Relaxed structures: P3121 Te(10-10) on P-3m1 Hf2N2S(01-11)

2 cells of Te(10-10) on 2 of Hf2N2S(01-11), with [1-213] along [2-1-10]; the film is strained by +0.0% and −4.5% in the plane and +4.0% along its normal. The learned potential PET-MAD placed the film on the substrate, for up to three pairs of terminations. DFT then relaxed up to 6 Å on each side of the interface, with the rest of the substrate held and the rest of the film rigid, and the same atoms of each slab alone.

The interface (Hf32N32S16Te36), relaxed in r2SCAN+rVV10:
116
Lattice="-7.1416 0 0 1.7854 -7.1024 0 0 0 60.48" pbc="T T F"
N -5.362 -1.57 7.444
N -1.791 -1.57 7.444
S -5.351 -4.84 8.072
S -1.781 -4.84 8.072
Hf -3.576 -2.434 8.118
Hf -0.005 -2.434 8.118
Hf -3.578 -6.877 8.461
Hf -0.007 -6.877 8.461
N -3.577 -0.604 9.194
N -0.006 -0.604 9.194
N -3.57 -3.105 10.136
N 0.001 -3.105 10.136
Hf -5.356 -3.979 10.862
Hf -1.785 -3.979 10.862
S -3.572 -6.106 11.051
S -0.002 -6.106 11.051
Hf -3.57 -1.189 11.177
Hf 0.001 -1.189 11.177
N -5.356 -2.049 11.854
N -1.785 -2.049 11.854
N -5.356 -4.471 12.958
N -1.785 -4.471 12.958
Hf -3.571 -5.321 13.692
Hf 0 -5.321 13.692
S -3.571 -0.37 13.796
S 0 -0.37 13.796
Hf -5.356 -2.522 13.901
Hf -1.785 -2.522 13.901
N -3.571 -3.372 14.635
N 0 -3.372 14.635
N -3.571 -5.818 15.742
N 0 -5.818 15.742
Hf -5.356 -6.667 16.476
Hf -1.785 -6.667 16.476
S -5.356 -1.717 16.58
S -1.785 -1.717 16.58
Hf -3.571 -3.869 16.684
Hf 0 -3.869 16.684
N -5.356 -4.718 17.419
N -1.785 -4.718 17.419
N -3.571 -0.062 18.526
N 0 -0.062 18.526
Hf -5.356 -0.911 19.26
Hf -1.785 -0.911 19.26
S -3.571 -3.063 19.364
S 0 -3.063 19.364
Hf -5.356 -5.215 19.468
Hf -1.785 -5.215 19.468
N -3.571 -6.064 20.203
N 0 -6.064 20.203
N -5.356 -1.408 21.31
N -1.785 -1.408 21.31
Hf -3.571 -2.257 22.044
Hf 0 -2.257 22.044
S -5.356 -4.41 22.148
S -1.785 -4.41 22.148
Hf -3.571 -6.562 22.252
Hf 0 -6.562 22.252
N -3.571 -0.308 22.986
N 0 -0.308 22.986
N -3.568 -2.742 24.087
N 0.003 -2.743 24.093
Hf -5.351 -3.596 24.784
Hf -1.783 -3.594 24.788
S -3.562 -5.77 24.915
S 0.001 -5.771 24.906
Hf -3.567 -0.806 25.064
Hf 0.002 -0.803 25.074
N -5.347 -1.661 25.797
N -1.789 -1.662 25.795
N -5.351 -4.167 26.781
N -1.768 -4.164 26.789
Hf -3.562 -4.974 27.544
Hf 0.006 -4.992 27.51
S -5.362 -7.069 27.822
Hf -5.337 -2.301 27.818
Hf -1.78 -2.291 27.827
S -1.761 -7.031 27.916
N 0.038 -3.179 28.506
N -3.564 -3.127 28.466
Te -3.504 -5.48 30.69
Te -0.914 -1.939 30.746
Te -5.028 -1.11 31.598
Te -0.55 -4.718 31.693
Te -5.006 -4.179 32.637
Te -2.362 -0.653 32.715
Te -4.764 -7.09 34.523
Te -2.074 -3.535 34.538
Te -1.662 -6.169 35.564
Te -6.125 -2.618 35.564
Te 0.946 -5.913 36.641
Te -3.517 -2.362 36.641
Te -3.387 -5.33 38.541
Te -0.709 -1.779 38.541
Te -0.323 -4.394 39.588
Te -4.786 -0.842 39.588
Te -4.856 -4.138 40.666
Te -2.178 -0.586 40.666
Te -2.048 -3.555 42.565
Te -6.512 -0.004 42.565
Te -1.662 -6.169 43.612
Te -6.125 -2.618 43.612
Te 0.946 -5.913 44.69
Te -3.517 -2.362 44.69
Te -3.387 -5.33 46.59
Te -0.709 -1.779 46.59
Te -0.323 -4.394 47.637
Te -4.786 -0.842 47.637
Te -4.83 -4.123 48.697
Te -2.152 -0.572 48.697
Te -1.814 -3.557 50.709
Te -6.277 -0.005 50.709
Te -1.366 -6.122 51.856
Te -5.83 -2.571 51.856
Te 1.238 -5.929 52.821
Te -3.225 -2.377 52.821

The strained slab of P3121 Te(10-10) alone (Te36), relaxed in r2SCAN+rVV10:
36
Lattice="-7.1416 0 0 1.7854 -7.1024 0 0 0 35.84" pbc="T T F"
Te -3.363 -5.403 6.995
Te -0.684 -1.852 6.996
Te -0.276 -4.503 7.975
Te -4.739 -0.952 7.975
Te -4.739 -4.115 9.011
Te -2.061 -0.564 9.011
Te -4.467 -7.028 10.846
Te -1.789 -3.477 10.846
Te -1.364 -6.113 11.883
Te -5.827 -2.562 11.883
Te 1.244 -5.857 12.961
Te -3.219 -2.306 12.961
Te -3.089 -5.274 14.861
Te -0.411 -1.723 14.861
Te -0.025 -4.337 15.908
Te -4.488 -0.786 15.908
Te -4.558 -4.081 16.985
Te -1.88 -0.53 16.985
Te -4.428 -7.05 18.885
Te -1.75 -3.499 18.885
Te -1.364 -6.113 19.932
Te -5.827 -2.562 19.932
Te 1.244 -5.857 21.01
Te -3.219 -2.306 21.01
Te -3.089 -5.274 22.909
Te -0.411 -1.723 22.909
Te -0.025 -4.337 23.956
Te -4.488 -0.786 23.956
Te -4.532 -4.067 25.017
Te -1.854 -0.516 25.017
Te -4.194 -7.052 27.028
Te -1.516 -3.5 27.028
Te -1.068 -6.066 28.175
Te -5.532 -2.515 28.175
Te -5.605 -5.873 29.141
Te -2.927 -2.321 29.141
